Relaxed crystal structures

EuAsO4 (Cmcm), relaxed in r2SCAN:
{"group": "Cmcm", "cell": {"a": 5.703, "b": 8.02, "c": 7.762}, "sites": [["Eu", "4a", 0, 0, 0], ["As", "4c", 0, 0.3808, 0.25], ["O", "8f", 0, 0.2756, 0.0631], ["O", "8g", 0.2512, 0.4946, 0.25]]}
